Relaxed surfaces of GaCr4B4 (Pmmn)

Miller indices refer to the conventional cell with roughly a = 2.9 Å, b = 2.9 Å, c = 19.1 Å. A slab's termination, or an adsorbate's site, needn't be the most stable one. Unless it was free, the lattice is the bulk crystal's, which may come from another functional.

A (001) slab (16 B, 16 Cr and 4 Ga atoms), relaxed in RPBE:
36
Lattice="2.9653 0 0 0 5.903 0 0 0 31.5693" pbc="T T F"
Ga 2.224 2.214 7.006
Ga 2.224 5.165 7.006
Cr 0.741 0.738 8.782
Cr 0.741 3.689 8.782
B 2.224 2.214 9.403
B 2.224 5.165 9.403
B 2.224 0.738 10.389
B 2.224 3.689 10.389
Cr 0.741 2.214 11.046
Cr 0.741 5.165 11.046
Cr 2.224 0.738 12.679
Cr 2.224 3.689 12.679
B 0.741 2.214 13.32
B 0.741 5.165 13.32
B 0.741 0.738 14.334
B 0.741 3.689 14.334
Cr 2.224 2.214 14.954
Cr 2.224 5.165 14.954
Cr 0.741 0.738 16.615
Cr 0.741 3.689 16.615
B 2.224 2.214 17.235
B 2.224 5.165 17.235
B 2.224 0.738 18.249
B 2.224 3.689 18.249
Cr 0.741 2.214 18.89
Cr 0.741 5.165 18.89
Cr 2.224 0.738 20.524
Cr 2.224 3.689 20.524
B 0.741 2.214 21.18
B 0.741 5.165 21.18
B 0.741 0.738 22.166
B 0.741 3.689 22.166
Cr 2.224 2.214 22.787
Cr 2.224 5.165 22.787
Ga 0.741 0.738 24.563
Ga 0.741 3.689 24.563

A (001) slab with H added as an adsorbate (32 B, 32 Cr, 8 Ga and 1 H atoms), relaxed in RPBE with the first 56 atoms held:
73
Lattice="-5.9306 0 0 -2.9653 -5.903 0 0 0 31.5693" pbc="T T F"
Ga -6.672 -3.689 5.756
Ga -3.707 -3.689 5.756
Ga -3.707 -0.738 5.756
Ga -0.741 -0.738 5.756
Cr -8.155 -5.165 7.532
Cr -5.189 -5.165 7.532
Cr -5.189 -2.214 7.532
Cr -2.224 -2.214 7.532
B -6.672 -3.689 8.153
B -3.707 -3.689 8.153
B -3.707 -0.738 8.153
B -0.741 -0.738 8.153
B -6.672 -5.165 9.139
B -3.707 -5.165 9.139
B -6.672 -2.214 9.139
B -3.707 -2.214 9.139
Cr -5.189 -3.689 9.796
Cr -2.224 -3.689 9.796
Cr -5.189 -0.738 9.796
Cr -2.224 -0.738 9.796
Cr -6.672 -5.165 11.429
Cr -3.707 -5.165 11.429
Cr -6.672 -2.214 11.429
Cr -3.707 -2.214 11.429
B -5.189 -3.689 12.07
B -2.224 -3.689 12.07
B -5.189 -0.738 12.07
B -2.224 -0.738 12.07
B -8.155 -5.165 13.084
B -5.189 -5.165 13.084
B -5.189 -2.214 13.084
B -2.224 -2.214 13.084
Cr -6.672 -3.689 13.704
Cr -3.707 -3.689 13.704
Cr -3.707 -0.738 13.704
Cr -0.741 -0.738 13.704
Cr -8.155 -5.165 15.365
Cr -5.189 -5.165 15.365
Cr -5.189 -2.214 15.365
Cr -2.224 -2.214 15.365
B -6.672 -3.689 15.985
B -3.707 -3.689 15.985
B -3.707 -0.738 15.985
B -0.741 -0.738 15.985
B -6.672 -5.165 16.999
B -3.707 -5.165 16.999
B -6.672 -2.214 16.999
B -3.707 -2.214 16.999
Cr -5.189 -3.689 17.64
Cr -2.224 -3.689 17.64
Cr -5.189 -0.738 17.64
Cr -2.224 -0.738 17.64
Cr -6.672 -5.165 19.274
Cr -3.707 -5.165 19.274
Cr -6.672 -2.214 19.274
Cr -3.707 -2.214 19.274
B -5.189 -3.691 19.927
B -2.224 -3.692 19.931
B -5.189 -0.737 19.927
B -2.224 -0.735 19.931
B -8.155 -5.173 20.912
B -5.189 -5.157 20.912
B -5.189 -2.214 20.891
B -2.224 -2.214 20.9
Cr -6.682 -3.674 21.551
Cr -3.697 -3.674 21.551
Cr -3.697 -0.754 21.551
Cr -0.751 -0.754 21.551
Ga -5.189 -2.213 23.181
Ga -8.155 -5.166 23.257
Ga -5.189 -5.163 23.257
Ga -2.224 -2.213 23.391
H -2.224 -2.212 24.965

A (001) slab with H added as an adsorbate (32 B, 32 Cr, 8 Ga and 1 H atoms), relaxed in RPBE with the first 56 atoms held:
73
Lattice="-5.9306 0 0 -2.9653 -5.903 0 0 0 31.5693" pbc="T T F"
Ga -6.672 -3.689 5.756
Ga -3.707 -3.689 5.756
Ga -3.707 -0.738 5.756
Ga -0.741 -0.738 5.756
Cr -8.155 -5.165 7.532
Cr -5.189 -5.165 7.532
Cr -5.189 -2.214 7.532
Cr -2.224 -2.214 7.532
B -6.672 -3.689 8.153
B -3.707 -3.689 8.153
B -3.707 -0.738 8.153
B -0.741 -0.738 8.153
B -6.672 -5.165 9.139
B -3.707 -5.165 9.139
B -6.672 -2.214 9.139
B -3.707 -2.214 9.139
Cr -5.189 -3.689 9.796
Cr -2.224 -3.689 9.796
Cr -5.189 -0.738 9.796
Cr -2.224 -0.738 9.796
Cr -6.672 -5.165 11.429
Cr -3.707 -5.165 11.429
Cr -6.672 -2.214 11.429
Cr -3.707 -2.214 11.429
B -5.189 -3.689 12.07
B -2.224 -3.689 12.07
B -5.189 -0.738 12.07
B -2.224 -0.738 12.07
B -8.155 -5.165 13.084
B -5.189 -5.165 13.084
B -5.189 -2.214 13.084
B -2.224 -2.214 13.084
Cr -6.672 -3.689 13.704
Cr -3.707 -3.689 13.704
Cr -3.707 -0.738 13.704
Cr -0.741 -0.738 13.704
Cr -8.155 -5.165 15.365
Cr -5.189 -5.165 15.365
Cr -5.189 -2.214 15.365
Cr -2.224 -2.214 15.365
B -6.672 -3.689 15.985
B -3.707 -3.689 15.985
B -3.707 -0.738 15.985
B -0.741 -0.738 15.985
B -6.672 -5.165 16.999
B -3.707 -5.165 16.999
B -6.672 -2.214 16.999
B -3.707 -2.214 16.999
Cr -5.189 -3.689 17.64
Cr -2.224 -3.689 17.64
Cr -5.189 -0.738 17.64
Cr -2.224 -0.738 17.64
Cr -6.672 -5.165 19.274
Cr -3.707 -5.165 19.274
Cr -6.672 -2.214 19.274
Cr -3.707 -2.214 19.274
B -5.189 -3.689 19.916
B -2.224 -3.689 19.914
B -5.189 -0.737 19.949
B -2.224 -0.739 19.949
B -8.155 -5.163 20.912
B -5.189 -5.173 20.913
B -5.189 -2.206 20.913
B -2.224 -2.215 20.912
Cr -6.66 -3.689 21.498
Cr -3.719 -3.689 21.498
Cr -3.707 -0.738 21.592
Cr -0.741 -0.738 21.592
Ga -8.155 -5.092 23.241
Ga -2.224 -2.287 23.241
Ga -5.189 -5.078 23.4
Ga -5.189 -2.301 23.4
H -5.189 -3.689 24.629

A (001) slab (32 B, 32 Cr and 8 Ga atoms), relaxed in RPBE with the first 56 atoms held:
72
Lattice="-5.9306 0 0 -2.9653 -5.903 0 0 0 31.5693" pbc="T T F"
Ga -6.672 -3.689 5.756
Ga -3.707 -3.689 5.756
Ga -3.707 -0.738 5.756
Ga -0.741 -0.738 5.756
Cr -8.155 -5.165 7.532
Cr -5.189 -5.165 7.532
Cr -5.189 -2.214 7.532
Cr -2.224 -2.214 7.532
B -6.672 -3.689 8.153
B -3.707 -3.689 8.153
B -3.707 -0.738 8.153
B -0.741 -0.738 8.153
B -6.672 -5.165 9.139
B -3.707 -5.165 9.139
B -6.672 -2.214 9.139
B -3.707 -2.214 9.139
Cr -5.189 -3.689 9.796
Cr -2.224 -3.689 9.796
Cr -5.189 -0.738 9.796
Cr -2.224 -0.738 9.796
Cr -6.672 -5.165 11.429
Cr -3.707 -5.165 11.429
Cr -6.672 -2.214 11.429
Cr -3.707 -2.214 11.429
B -5.189 -3.689 12.07
B -2.224 -3.689 12.07
B -5.189 -0.738 12.07
B -2.224 -0.738 12.07
B -8.155 -5.165 13.084
B -5.189 -5.165 13.084
B -5.189 -2.214 13.084
B -2.224 -2.214 13.084
Cr -6.672 -3.689 13.704
Cr -3.707 -3.689 13.704
Cr -3.707 -0.738 13.704
Cr -0.741 -0.738 13.704
Cr -8.155 -5.165 15.365
Cr -5.189 -5.165 15.365
Cr -5.189 -2.214 15.365
Cr -2.224 -2.214 15.365
B -6.672 -3.689 15.985
B -3.707 -3.689 15.985
B -3.707 -0.738 15.985
B -0.741 -0.738 15.985
B -6.672 -5.165 16.999
B -3.707 -5.165 16.999
B -6.672 -2.214 16.999
B -3.707 -2.214 16.999
Cr -5.189 -3.689 17.64
Cr -2.224 -3.689 17.64
Cr -5.189 -0.738 17.64
Cr -2.224 -0.738 17.64
Cr -6.672 -5.165 19.274
Cr -3.707 -5.165 19.274
Cr -6.672 -2.214 19.274
Cr -3.707 -2.214 19.274
B -5.189 -3.69 19.93
B -2.224 -3.689 19.93
B -5.189 -0.738 19.93
B -2.224 -0.738 19.93
B -8.155 -5.165 20.915
B -5.189 -5.165 20.915
B -5.189 -2.214 20.914
B -2.224 -2.214 20.917
Cr -6.672 -3.689 21.537
Cr -3.707 -3.689 21.537
Cr -3.707 -0.738 21.537
Cr -0.741 -0.738 21.537
Ga -8.155 -5.162 23.309
Ga -5.189 -5.168 23.309
Ga -5.189 -2.214 23.303
Ga -2.224 -2.214 23.318

A (001) slab with S added as an adsorbate (32 B, 32 Cr, 8 Ga and 1 S atoms), relaxed in RPBE with the first 56 atoms held:
73
Lattice="-5.9306 0 0 -2.9653 -5.903 0 0 0 31.5693" pbc="T T F"
Ga -6.672 -3.689 5.756
Ga -3.707 -3.689 5.756
Ga -3.707 -0.738 5.756
Ga -0.741 -0.738 5.756
Cr -8.155 -5.165 7.532
Cr -5.189 -5.165 7.532
Cr -5.189 -2.214 7.532
Cr -2.224 -2.214 7.532
B -6.672 -3.689 8.153
B -3.707 -3.689 8.153
B -3.707 -0.738 8.153
B -0.741 -0.738 8.153
B -6.672 -5.165 9.139
B -3.707 -5.165 9.139
B -6.672 -2.214 9.139
B -3.707 -2.214 9.139
Cr -5.189 -3.689 9.796
Cr -2.224 -3.689 9.796
Cr -5.189 -0.738 9.796
Cr -2.224 -0.738 9.796
Cr -6.672 -5.165 11.429
Cr -3.707 -5.165 11.429
Cr -6.672 -2.214 11.429
Cr -3.707 -2.214 11.429
B -5.189 -3.689 12.07
B -2.224 -3.689 12.07
B -5.189 -0.738 12.07
B -2.224 -0.738 12.07
B -8.155 -5.165 13.084
B -5.189 -5.165 13.084
B -5.189 -2.214 13.084
B -2.224 -2.214 13.084
Cr -6.672 -3.689 13.704
Cr -3.707 -3.689 13.704
Cr -3.707 -0.738 13.704
Cr -0.741 -0.738 13.704
Cr -8.155 -5.165 15.365
Cr -5.189 -5.165 15.365
Cr -5.189 -2.214 15.365
Cr -2.224 -2.214 15.365
B -6.672 -3.689 15.985
B -3.707 -3.689 15.985
B -3.707 -0.738 15.985
B -0.741 -0.738 15.985
B -6.672 -5.165 16.999
B -3.707 -5.165 16.999
B -6.672 -2.214 16.999
B -3.707 -2.214 16.999
Cr -5.189 -3.689 17.64
Cr -2.224 -3.689 17.64
Cr -5.189 -0.738 17.64
Cr -2.224 -0.738 17.64
Cr -6.672 -5.165 19.274
Cr -3.707 -5.165 19.274
Cr -6.672 -2.214 19.274
Cr -3.707 -2.214 19.274
B -5.185 -3.687 19.927
B -2.228 -3.687 19.927
B -5.185 -0.74 19.927
B -2.228 -0.74 19.927
B -8.155 -5.165 20.894
B -5.189 -5.165 20.894
B -5.191 -2.214 20.905
B -2.222 -2.214 20.905
Cr -6.672 -3.685 21.53
Cr -0.741 -0.742 21.53
Cr -3.707 -3.666 21.586
Cr -3.707 -0.761 21.586
Ga -8.155 -5.165 23.193
Ga -5.189 -5.165 23.193
Ga -5.218 -2.214 23.349
Ga -2.196 -2.214 23.349
S -6.672 -2.214 25.169

A (001) slab with S added as an adsorbate (32 B, 32 Cr, 8 Ga and 1 S atoms), relaxed in RPBE with the first 56 atoms held:
73
Lattice="-5.9306 0 0 -2.9653 -5.903 0 0 0 31.5693" pbc="T T F"
Ga -6.672 -3.689 5.756
Ga -3.707 -3.689 5.756
Ga -3.707 -0.738 5.756
Ga -0.741 -0.738 5.756
Cr -8.155 -5.165 7.532
Cr -5.189 -5.165 7.532
Cr -5.189 -2.214 7.532
Cr -2.224 -2.214 7.532
B -6.672 -3.689 8.153
B -3.707 -3.689 8.153
B -3.707 -0.738 8.153
B -0.741 -0.738 8.153
B -6.672 -5.165 9.139
B -3.707 -5.165 9.139
B -6.672 -2.214 9.139
B -3.707 -2.214 9.139
Cr -5.189 -3.689 9.796
Cr -2.224 -3.689 9.796
Cr -5.189 -0.738 9.796
Cr -2.224 -0.738 9.796
Cr -6.672 -5.165 11.429
Cr -3.707 -5.165 11.429
Cr -6.672 -2.214 11.429
Cr -3.707 -2.214 11.429
B -5.189 -3.689 12.07
B -2.224 -3.689 12.07
B -5.189 -0.738 12.07
B -2.224 -0.738 12.07
B -8.155 -5.165 13.084
B -5.189 -5.165 13.084
B -5.189 -2.214 13.084
B -2.224 -2.214 13.084
Cr -6.672 -3.689 13.704
Cr -3.707 -3.689 13.704
Cr -3.707 -0.738 13.704
Cr -0.741 -0.738 13.704
Cr -8.155 -5.165 15.365
Cr -5.189 -5.165 15.365
Cr -5.189 -2.214 15.365
Cr -2.224 -2.214 15.365
B -6.672 -3.689 15.985
B -3.707 -3.689 15.985
B -3.707 -0.738 15.985
B -0.741 -0.738 15.985
B -6.672 -5.165 16.999
B -3.707 -5.165 16.999
B -6.672 -2.214 16.999
B -3.707 -2.214 16.999
Cr -5.189 -3.689 17.64
Cr -2.224 -3.689 17.64
Cr -5.189 -0.738 17.64
Cr -2.224 -0.738 17.64
Cr -6.672 -5.165 19.274
Cr -3.707 -5.165 19.274
Cr -6.672 -2.214 19.274
Cr -3.707 -2.214 19.274
B -5.189 -3.689 19.92
B -2.224 -3.689 19.92
B -5.192 -0.738 19.944
B -2.221 -0.738 19.944
B -8.154 -5.166 20.911
B -5.19 -5.166 20.911
B -5.188 -2.212 20.911
B -2.225 -2.212 20.911
Cr -6.672 -3.667 21.502
Cr -3.707 -3.711 21.502
Cr -3.707 -0.738 21.559
Cr -0.741 -0.738 21.594
Ga -8.038 -5.059 23.265
Ga -5.306 -5.059 23.265
Ga -5.073 -2.319 23.265
Ga -2.34 -2.319 23.265
S -0.741 -0.738 24.298
